Relaxed surfaces of BeZn5P4 (Pmmn)

Miller indices refer to the conventional cell with roughly a = 7.9 Å, b = 7.9 Å, c = 11.2 Å. A slab's termination, or an adsorbate's site, needn't be the most stable one. Unless it was free, the lattice is the bulk crystal's, which may come from another functional.

A (011) slab (8 Be, 32 P and 40 Zn atoms), relaxed in r2SCAN:
80
Lattice="7.9485 0 0 0 13.6491 0 0 0 25.2668" pbc="T T F"
Zn 0 4.416 7.446
Zn 2.132 0.937 7.514
Zn 5.817 0.937 7.514
Zn 2.001 7.771 7.512
Zn 5.947 7.771 7.512
P 2.111 10.168 7.506
P 5.838 10.168 7.506
Be 3.974 11.253 7.505
Zn 3.974 4.338 7.605
P 0 6.707 7.63
P 1.948 3.196 7.712
P 6 3.196 7.712
P 3.974 6.651 7.746
P 0 0.061 7.948
P 3.974 13.302 8.032
Zn 0 9.581 8.6
Zn 3.974 9.248 8.819
Zn 1.534 12.08 8.82
Zn 6.415 12.08 8.82
Be 0 2.027 8.923
Zn 0 6.348 9.95
Zn 2.259 3.276 10.073
Zn 5.689 3.276 10.073
Zn 3.974 6.248 10.08
Be 3.974 13.571 10.235
P 0 8.969 10.876
P 0 2.361 11.049
P 1.92 5.436 11.047
P 6.028 5.436 11.047
P 3.974 1.941 11.083
P 3.974 8.874 11.089
P 2.047 12.412 11.088
P 5.901 12.412 11.088
Zn 1.937 7.89 11.588
Zn 6.012 7.89 11.588
Zn 0 11.222 11.623
Zn 3.974 11.15 11.644
Zn 1.725 0.971 11.876
Zn 6.224 0.971 11.876
Be 0 4.323 11.986
Be 3.974 2.111 13.28
Zn 2.25 5.463 13.391
Zn 5.699 5.463 13.391
Zn 0 8.933 13.623
Zn 3.974 8.862 13.643
Zn 2.037 12.193 13.678
Zn 5.911 12.193 13.678
P 2.054 0.998 14.22
P 5.894 0.998 14.22
P 3.974 4.073 14.218
P 0 4.493 14.184
P 1.927 7.672 14.179
P 6.022 7.672 14.179
P 0 11.209 14.178
P 3.974 11.114 14.39
Be 0 6.512 15.032
Zn 0 0.186 15.187
Zn 1.715 3.158 15.194
Zn 6.233 3.158 15.194
Zn 3.974 0.087 15.316
Be 3.974 4.407 16.344
Zn 2.44 8.003 16.447
Zn 5.508 8.003 16.447
Zn 0 10.835 16.448
Zn 3.974 10.502 16.667
P 0 6.782 17.235
P 3.974 6.373 17.319
P 0 13.432 17.52
P 2.026 3.238 17.555
P 5.922 3.238 17.555
P 3.974 13.376 17.637
Zn 0 2.096 17.662
Zn 3.974 2.018 17.821
Zn 1.842 5.498 17.753
Zn 6.106 5.498 17.753
Be 0 8.83 17.761
P 1.863 9.915 17.761
P 6.085 9.915 17.761
Zn 1.973 12.312 17.755
Zn 5.976 12.312 17.755

A (011) slab (8 Be, 32 P and 40 Zn atoms), relaxed in r2SCAN:
80
Lattice="7.9485 0 0 0 13.6491 0 0 0 25.3382" pbc="T T F"
Zn 0 2.155 7.343
Zn 0 6.788 7.396
Be 3.974 9.04 7.455
Zn 2.142 12.346 7.504
Zn 5.807 12.346 7.504
Zn 3.974 2.037 7.553
P 2.04 7.985 7.609
P 5.908 7.985 7.609
P 1.941 0.952 7.732
P 6.008 0.952 7.732
P 0 4.459 7.733
P 3.974 4.347 7.88
Zn 3.974 6.632 7.934
P 0 11.519 7.934
P 3.974 11.062 8.025
Zn 1.937 4.034 8.888
Zn 6.012 4.034 8.888
Zn 1.524 9.937 8.855
Zn 6.424 9.937 8.855
Be 0 13.44 8.964
Zn 2.003 7.395 10
Zn 5.946 7.395 10
Zn 2.255 0.969 10.14
Zn 5.693 0.969 10.14
Be 3.974 11.22 10.284
Zn 0 4.424 10.69
Zn 3.974 4.365 10.696
P 0 6.73 10.938
P 3.974 6.685 10.99
P 0 0.105 11.093
P 1.954 3.095 11.134
P 5.995 3.095 11.134
P 2.035 10.079 11.11
P 5.913 10.079 11.11
P 3.974 13.267 11.096
Zn 1.664 12.248 11.863
Zn 6.284 12.248 11.863
Zn 3.974 9.039 12.04
Zn 0 9.123 11.994
Be 0 2.072 12.062
Zn 3.974 6.498 13.344
Zn 0 6.581 13.298
Be 3.974 13.549 13.276
Zn 2.31 3.372 13.475
Zn 5.639 3.372 13.475
P 3.974 1.866 14.245
P 0 2.353 14.242
P 1.939 5.541 14.228
P 6.009 5.541 14.228
P 2.02 12.525 14.204
P 5.928 12.525 14.204
P 0 8.935 14.348
P 3.974 8.89 14.4
Zn 3.974 11.196 14.649
Zn 0 11.255 14.642
Be 0 4.401 15.054
Zn 1.719 1.002 15.198
Zn 6.23 1.002 15.198
Zn 1.971 8.225 15.338
Zn 5.977 8.225 15.338
Be 3.974 2.181 16.375
Zn 2.038 11.586 16.45
Zn 5.911 11.586 16.45
Zn 2.45 5.683 16.483
Zn 5.498 5.683 16.483
P 0 4.558 17.313
P 3.974 4.101 17.404
Zn 0 8.989 17.404
P 0 11.273 17.458
P 2.034 1.019 17.606
P 5.915 1.019 17.606
P 3.974 11.161 17.605
P 1.934 7.636 17.73
P 6.014 7.636 17.73
Zn 1.833 3.274 17.834
Zn 6.116 3.274 17.834
Zn 0 13.583 17.785
Be 0 6.58 17.883
Zn 3.974 8.833 17.942
Zn 3.974 13.465 17.995

A (101) slab (8 Be, 32 P and 40 Zn atoms), relaxed in r2SCAN:
80
Lattice="7.8048 0 0 0 13.7318 0 0 0 25.4893" pbc="T T F"
Zn 0 9.1 7.349
Zn 1.867 5.557 7.433
Zn 5.938 5.557 7.433
Zn 3.902 2.009 7.603
Zn 0 2.087 7.629
P 0 6.841 7.589
Be 1.934 12.514 7.595
Be 5.87 12.514 7.595
P 3.902 6.778 7.653
P 3.902 13.418 7.692
P 0 13.489 7.687
P 1.984 3.279 7.78
P 5.821 3.279 7.78
P 1.909 10.371 7.806
P 5.896 10.371 7.806
Zn 2.496 8.313 8.859
Zn 5.309 8.313 8.859
Zn 3.902 4.785 8.98
Zn 3.902 11.122 8.961
Zn 0 11.174 9.065
Zn 3.902 0.114 10.031
Zn 0 0.17 10.045
Zn 0 6.707 9.971
Zn 1.683 3.19 10.142
Zn 6.122 3.19 10.142
P 0 4.603 11.038
P 1.977 0.99 11.103
P 5.828 0.99 11.103
P 1.91 7.999 11.12
P 5.895 7.999 11.12
P 3.902 4.464 11.236
P 3.902 11.569 11.29
P 0 11.645 11.353
Zn 3.902 9.214 11.644
Zn 0 9.288 11.648
Be 1.968 12.52 11.841
Be 5.837 12.52 11.841
Zn 2.153 5.806 12.005
Zn 5.652 5.806 12.005
Zn 3.902 2.316 12.108
Zn 0 4.443 13.381
Zn 1.75 0.954 13.484
Zn 6.055 0.954 13.484
Be 1.934 7.971 13.648
Be 5.871 7.971 13.648
Zn 3.902 11.203 13.841
Zn 0 11.277 13.845
P 3.902 8.847 14.136
P 0 8.922 14.199
P 0 2.295 14.254
P 1.925 5.77 14.386
P 5.88 5.77 14.386
P 1.992 12.492 14.369
P 5.812 12.492 14.369
P 3.902 2.157 14.451
Zn 2.22 3.569 15.347
Zn 5.585 3.569 15.347
Zn 3.902 6.589 15.444
Zn 3.902 0.052 15.518
Zn 0 6.645 15.458
Zn 3.902 9.317 16.424
Zn 0 1.974 16.509
Zn 0 9.369 16.528
Zn 1.406 12.178 16.63
Zn 6.399 12.178 16.63
P 1.918 3.481 17.71
P 5.887 3.481 17.71
P 1.993 10.12 17.684
P 5.812 10.12 17.684
P 3.902 7.002 17.803
P 0 7.073 17.797
P 0 13.713 17.836
Zn 3.902 4.673 17.86
Zn 0 4.751 17.887
Be 1.968 7.977 17.894
Be 5.837 7.977 17.894
P 3.902 13.65 17.9
Zn 2.036 1.202 18.056
Zn 5.769 1.202 18.056
Zn 3.902 11.392 18.14
